Relaxed structures: R-3c LaAlO3(01-12) on Fm-3m BaTe(100)

4 cells of LaAlO3(01-12) on 5 of BaTe(100), with [2-1-10] along [01-3]; the film is strained by +4.0% and +3.8% in the plane and −2.4% along its normal. The learned potential PET-MAD placed the film on the substrate, for up to three pairs of terminations. DFT then relaxed up to 6 Å on each side of the interface, with the rest of the substrate held and the rest of the film rigid, and the same atoms of each slab alone.

The interface (40 Al, 30 Ba, 40 La, 120 O and 30 Te atoms), relaxed in r2SCAN+rVV10:
260
Lattice="4.9642 9.9285 0 -9.9285 4.9642 0 0 0 51.84" pbc="T T F"
Te -9.924 4.969 6.636
Te -4.959 4.969 6.636
Te 0.005 4.969 6.636
Te -4.959 9.933 6.636
Te 0.005 9.933 6.636
Ba -2.476 2.485 6.716
Ba -7.44 7.449 6.716
Ba -2.476 7.449 6.716
Ba 2.488 7.449 6.716
Ba -2.476 12.414 6.716
Te -2.478 2.489 10.137
Ba -9.922 4.97 10.117
Ba -4.958 4.97 10.117
Ba 0.006 4.97 10.117
Te -7.443 7.453 10.137
Te -2.478 7.453 10.137
Te 2.486 7.453 10.137
Ba -4.958 9.934 10.117
Ba 0.007 9.934 10.117
Te -2.478 12.417 10.137
Te 0 0 13.639
Ba -2.482 2.482 13.639
Te -4.964 4.964 13.639
Te 0 4.964 13.639
Ba -7.446 7.446 13.639
Ba -2.482 7.446 13.639
Ba 2.482 7.446 13.639
Te -4.964 9.928 13.639
Te 0 9.928 13.639
Ba -2.482 12.411 13.639
Ba 0 0 17.149
Te -2.482 2.482 17.149
Ba -4.964 4.964 17.149
Ba 0 4.964 17.149
Te -7.446 7.446 17.149
Te -2.482 7.446 17.149
Te 2.482 7.446 17.149
Ba -4.964 9.928 17.149
Ba 0 9.928 17.149
Te -2.482 12.411 17.149
Ba -2.564 7.426 20.547
Te -0.001 4.945 20.572
Te -9.859 5.012 20.635
Ba -7.347 7.459 20.556
Ba -2.574 2.41 20.672
Te -4.991 4.918 20.718
Ba 2.531 7.508 20.69
Te -0.082 9.859 20.712
Te -4.935 9.989 20.711
Ba -2.462 12.414 20.737
Ba -0.041 4.879 23.82
Te -2.657 7.18 23.906
Te -7.249 7.694 23.954
Ba 0.213 0.453 24.134
Te -2.617 2.282 24.121
Te 2.575 7.605 24.171
Ba -0.232 9.445 24.349
Ba -4.935 10.175 24.419
Ba -4.946 4.827 24.611
Te -2.452 12.428 24.699
O -9.201 5.633 26.64
O -1.115 8.674 26.731
O -3.971 3.847 26.797
O -5.988 10.695 26.781
La 0.134 11.743 27.048
La -5.101 13.424 26.967
La -2.074 6.638 27.073
La -7.211 8.656 27.064
O -6.363 6.925 28.221
O -1.581 4.479 28.336
O 0.822 3.098 28.366
Al -8.969 6.106 28.395
Al -3.353 4.018 28.484
O -3.893 5.848 28.531
O 3.078 8.297 28.451
Al -1.128 9.135 28.477
O 0.683 9.728 28.455
O -1.8 10.82 28.479
Al -6.008 10.969 28.586
O -4.322 11.905 28.57
O -3.043 2.008 28.696
O -8.194 4.303 28.716
O 1.989 5.405 28.725
O -0.374 6.698 28.727
O -2.96 8.181 28.725
O -5.724 3.172 28.797
Al 0.152 4.885 28.772
Al -4.731 7.492 28.815
Al 2.466 10.062 28.792
Al -2.529 12.477 28.806
O -0.718 0.645 28.892
O -5.443 9.238 28.928
La -6.21 5.048 30.233
La 1.343 7.487 30.245
O -8.451 6.404 30.349
La -1.224 2.533 30.433
O -3.448 3.996 30.378
O -1.02 8.969 30.37
O -6.082 11.398 30.415
O 0.01 4.7 30.518
La -2.357 6.285 30.532
O -4.961 7.226 30.541
La -7.372 8.653 30.547
O 2.356 9.812 30.539
La -3.603 9.993 30.452
La 0.042 11.31 30.508
La -4.972 13.678 30.515
O -2.582 12.267 30.558
O -0.579 0.781 32.132
O -5.537 3.29 32.11
O 1.926 5.698 32.145
O -0.588 6.84 32.145
O -3.007 8.197 32.135
O -3.132 1.905 32.178
O -8.114 4.364 32.186
O -5.572 9.31 32.171
Al -3.651 3.808 32.289
Al 0.109 4.999 32.324
Al -8.608 6.229 32.286
Al -4.88 7.455 32.334
Al -1.113 8.747 32.285
Al 2.523 9.961 32.333
Al -6.143 11.203 32.295
Al -2.422 12.487 32.336
O 0.811 3.183 32.445
O -4.153 5.665 32.445
O 3.293 8.147 32.445
O -1.671 10.629 32.445
O -1.748 4.276 32.465
O -6.712 6.758 32.465
O 0.734 9.24 32.465
O -4.23 11.723 32.465
La -1.169 2.507 34.154
O -3.756 3.572 34.155
La -6.133 4.989 34.154
O 0.199 5.196 34.154
O -8.72 6.054 34.155
La -2.397 6.266 34.154
La 1.313 7.471 34.154
O -4.765 7.678 34.154
O -1.274 8.536 34.155
La -7.362 8.748 34.154
La -3.651 9.953 34.154
O 2.681 10.16 34.154
O -6.238 11.018 34.155
La 0.085 11.23 34.154
O -2.283 12.643 34.154
La -4.88 13.712 34.154
O -1.811 4.495 35.843
O -6.776 6.977 35.843
O 0.671 9.459 35.843
O -4.293 11.941 35.843
O 0.596 3.105 35.863
O -4.368 5.587 35.863
O 3.078 8.069 35.863
O -1.886 10.552 35.863
Al -3.636 3.763 35.999
Al 0.087 5.004 35.999
Al -8.601 6.245 35.999
Al -4.878 7.486 35.999
Al -1.154 8.727 35.999
Al 2.569 9.968 35.999
Al -6.119 11.21 35.999
Al -2.395 12.45 35.999
O -2.903 1.937 36.135
O -7.867 4.419 36.135
O -0.42 6.901 36.135
O -5.385 9.383 36.135
O -0.498 0.548 36.155
O -5.462 3.03 36.155
O 1.985 5.513 36.155
O -2.98 7.995 36.155
La -1.147 2.538 37.844
O -3.514 3.95 37.844
O -0.024 4.808 37.845
La -6.111 5.02 37.844
La -2.4 6.225 37.843
O -8.479 6.433 37.844
O -4.988 7.29 37.845
La 1.335 7.502 37.844
La -7.365 8.708 37.843
O -1.032 8.915 37.844
O 2.458 9.773 37.845
La -3.629 9.984 37.844
La 0.082 11.19 37.843
O -5.997 11.397 37.844
O -2.506 12.255 37.845
La -4.882 13.672 37.843
O -0.561 0.767 39.533
O -5.525 3.249 39.533
O 1.921 5.731 39.533
O -3.043 8.213 39.533
O -3.118 1.859 39.553
O -8.082 4.341 39.553
O -0.636 6.824 39.553
O -5.6 9.306 39.553
Al -3.627 3.758 39.689
Al 0.096 5 39.689
Al -8.591 6.24 39.689
Al -4.868 7.482 39.689
Al -1.145 8.722 39.689
Al 2.578 9.964 39.689
Al -6.109 11.204 39.689
Al -2.386 12.446 39.689
O 0.83 3.173 39.825
O -1.729 4.267 39.846
O -4.134 5.655 39.825
O -6.693 6.749 39.846
O 3.312 8.137 39.825
O 0.753 9.231 39.846
O -1.652 10.62 39.825
O -4.211 11.713 39.846
O 0.223 5.237 41.455
La -2.363 6.231 41.475
O -4.742 7.72 41.455
La -7.327 8.713 41.475
O 2.705 10.202 41.455
La 0.119 11.196 41.475
O -2.259 12.684 41.455
La -4.845 13.678 41.475
O -3.742 3.566 41.612
O -8.706 6.048 41.612
O -1.26 8.53 41.612
O -6.224 11.012 41.612
La -1.108 2.529 41.664
La -6.072 5.011 41.664
La 1.375 7.493 41.664
La -3.59 9.975 41.664
O -1.689 4.461 43.239
Al 0.127 5.036 43.192
O -6.653 6.943 43.239
Al -4.837 7.518 43.192
O 0.793 9.425 43.239
Al 2.609 10 43.192
O -4.171 11.907 43.239
Al -2.355 12.482 43.192
O 0.715 3.238 43.255
O -4.25 5.72 43.255
O 3.197 8.202 43.255
O -1.768 10.685 43.255
O -0.56 0.49 43.538
O -3.056 1.77 43.537
O -5.525 2.973 43.538
Al -3.722 3.526 43.503
O -8.02 4.253 43.537
O 1.922 5.455 43.538
Al -8.687 6.008 43.503
O -0.574 6.735 43.537
O -3.043 7.937 43.538
Al -1.24 8.49 43.503
O -5.538 9.217 43.537
Al -6.205 10.972 43.503
La -2.563 5.878 44.957
La -7.527 8.36 44.957
La -0.081 10.842 44.957
La -5.045 13.325 44.957
O -3.489 4.008 45.22
O -8.453 6.49 45.22
O -1.007 8.972 45.22
O -5.971 11.454 45.22

The strained slab of R-3c LaAlO3(01-12) alone (40 Al, 40 La and 120 O atoms), relaxed in r2SCAN+rVV10:
200
Lattice="4.9642 9.9285 0 -9.9285 4.9642 0 0 0 32" pbc="T T F"
O -3.804 3.492 6.772
O -8.768 5.974 6.772
O -1.314 8.449 6.769
O -6.279 10.931 6.769
La -2.317 6.59 7.042
La -7.282 9.072 7.042
La 0.285 11.497 7.042
La -4.679 13.979 7.042
O -1.79 4.622 8.43
O -6.755 7.104 8.431
O 3.339 8.244 8.441
O 0.808 9.451 8.435
O -1.625 10.726 8.441
O -4.156 11.934 8.434
O 0.678 3.292 8.453
Al -3.643 4.01 8.486
O -4.286 5.774 8.453
Al -8.608 6.492 8.486
Al -0.985 8.887 8.482
Al -5.949 11.369 8.482
O -2.986 1.765 8.745
O -7.951 4.248 8.745
O -0.554 0.609 8.787
O -5.519 3.091 8.787
Al 0.003 5.006 8.811
O 1.803 5.563 8.763
O -0.571 6.835 8.77
Al -4.962 7.489 8.811
O -3.161 8.045 8.763
O -5.535 9.317 8.77
Al 2.585 9.919 8.809
Al -2.379 12.402 8.809
La -1.223 2.53 10.341
La -6.188 5.013 10.341
La 1.318 7.467 10.339
La -3.647 9.949 10.34
O -3.507 3.971 10.379
O -8.471 6.453 10.379
O -1.044 8.946 10.379
O -6.008 11.428 10.378
O -0.093 4.784 10.548
La -2.432 6.282 10.514
O -5.056 7.266 10.548
La -7.396 8.764 10.514
O 2.46 9.71 10.546
La 0.079 11.229 10.515
O -2.505 12.192 10.546
La -4.885 13.711 10.515
O -0.557 0.769 12.128
O -5.521 3.251 12.128
O 1.912 5.737 12.122
O -3.052 8.219 12.122
O -3.105 1.879 12.155
O -8.069 4.361 12.155
O -0.639 6.851 12.165
O -5.603 9.333 12.165
Al -3.643 3.783 12.288
Al 0.057 4.997 12.335
Al -8.607 6.265 12.288
Al -4.907 7.479 12.335
Al -1.151 8.741 12.289
Al 2.56 9.951 12.334
Al -6.115 11.223 12.289
Al -2.404 12.433 12.334
O 0.808 3.18 12.444
O -4.157 5.662 12.444
O 3.29 8.144 12.444
O -1.674 10.626 12.444
O -1.752 4.273 12.464
O -6.716 6.755 12.464
O 0.731 9.237 12.464
O -4.234 11.72 12.464
La -1.172 2.504 14.152
O -3.76 3.569 14.154
La -6.136 4.986 14.152
O 0.196 5.193 14.152
O -8.724 6.051 14.154
La -2.401 6.263 14.153
La 1.31 7.468 14.152
O -4.769 7.675 14.152
O -1.278 8.533 14.154
La -7.365 8.745 14.153
La -3.654 9.95 14.152
O 2.678 10.158 14.152
O -6.242 11.015 14.154
La 0.081 11.227 14.153
O -2.286 12.64 14.152
La -4.883 13.709 14.153
O -1.815 4.492 15.842
O -6.779 6.974 15.842
O 0.667 9.456 15.842
O -4.297 11.938 15.842
O 0.592 3.102 15.862
O -4.372 5.584 15.862
O 3.075 8.066 15.862
O -1.89 10.549 15.862
Al -3.64 3.76 15.998
Al 0.083 5.001 15.998
Al -8.604 6.242 15.998
Al -4.881 7.483 15.998
Al -1.158 8.725 15.998
Al 2.565 9.965 15.998
Al -6.122 11.207 15.998
Al -2.399 12.447 15.998
O -2.906 1.934 16.134
O -7.87 4.416 16.134
O -0.424 6.898 16.134
O -5.388 9.38 16.134
O -0.501 0.545 16.154
O -5.465 3.027 16.154
O 1.981 5.51 16.154
O -2.983 7.992 16.154
La -1.15 2.535 17.843
O -3.518 3.947 17.843
O -0.027 4.806 17.844
La -6.115 5.017 17.843
La -2.404 6.223 17.843
O -8.482 6.43 17.843
O -4.991 7.288 17.844
La 1.332 7.499 17.843
La -7.368 8.705 17.843
O -1.036 8.912 17.843
O 2.455 9.77 17.844
La -3.633 9.981 17.843
La 0.078 11.187 17.843
O -6 11.394 17.843
O -2.509 12.252 17.844
La -4.886 13.669 17.843
O -0.564 0.764 19.532
O -5.529 3.246 19.532
O 1.918 5.728 19.532
O -3.046 8.211 19.532
O -3.121 1.856 19.552
O -8.086 4.339 19.552
O -0.639 6.821 19.552
O -5.603 9.303 19.552
Al -3.631 3.755 19.688
Al 0.093 4.997 19.688
Al -8.595 6.237 19.688
Al -4.872 7.479 19.688
Al -1.148 8.719 19.688
Al 2.575 9.961 19.688
Al -6.113 11.201 19.688
Al -2.389 12.443 19.688
O 0.827 3.17 19.824
O -1.733 4.264 19.844
O -4.138 5.652 19.824
O -6.697 6.746 19.844
O 3.309 8.135 19.824
O 0.749 9.228 19.844
O -1.656 10.617 19.824
O -4.215 11.71 19.844
O 0.219 5.235 21.454
La -2.366 6.229 21.474
O -4.745 7.717 21.454
La -7.331 8.711 21.474
O 2.701 10.199 21.454
La 0.116 11.193 21.474
O -2.263 12.681 21.454
La -4.848 13.675 21.474
O -3.745 3.563 21.61
O -8.71 6.045 21.61
O -1.263 8.527 21.61
O -6.228 11.009 21.61
La -1.111 2.526 21.663
La -6.075 5.008 21.663
La 1.371 7.49 21.663
La -3.593 9.972 21.663
O -1.693 4.458 23.238
Al 0.124 5.033 23.191
O -6.657 6.94 23.238
Al -4.84 7.515 23.191
O 0.789 9.422 23.238
Al 2.606 9.997 23.191
O -4.175 11.904 23.238
Al -2.358 12.479 23.191
O 0.711 3.235 23.254
O -4.253 5.718 23.254
O 3.193 8.2 23.254
O -1.771 10.682 23.254
O -0.564 0.488 23.537
O -3.059 1.768 23.536
O -5.528 2.97 23.537
Al -3.726 3.523 23.502
O -8.024 4.25 23.536
O 1.918 5.452 23.537
Al -8.69 6.005 23.502
O -0.577 6.732 23.536
O -3.046 7.934 23.537
Al -1.244 8.487 23.502
O -5.542 9.214 23.536
Al -6.208 10.969 23.502
La -2.566 5.875 24.956
La -7.531 8.357 24.956
La -0.084 10.839 24.956
La -5.049 13.322 24.956
O -3.493 4.005 25.219
O -8.457 6.487 25.219
O -1.01 8.969 25.219
O -5.975 11.451 25.219
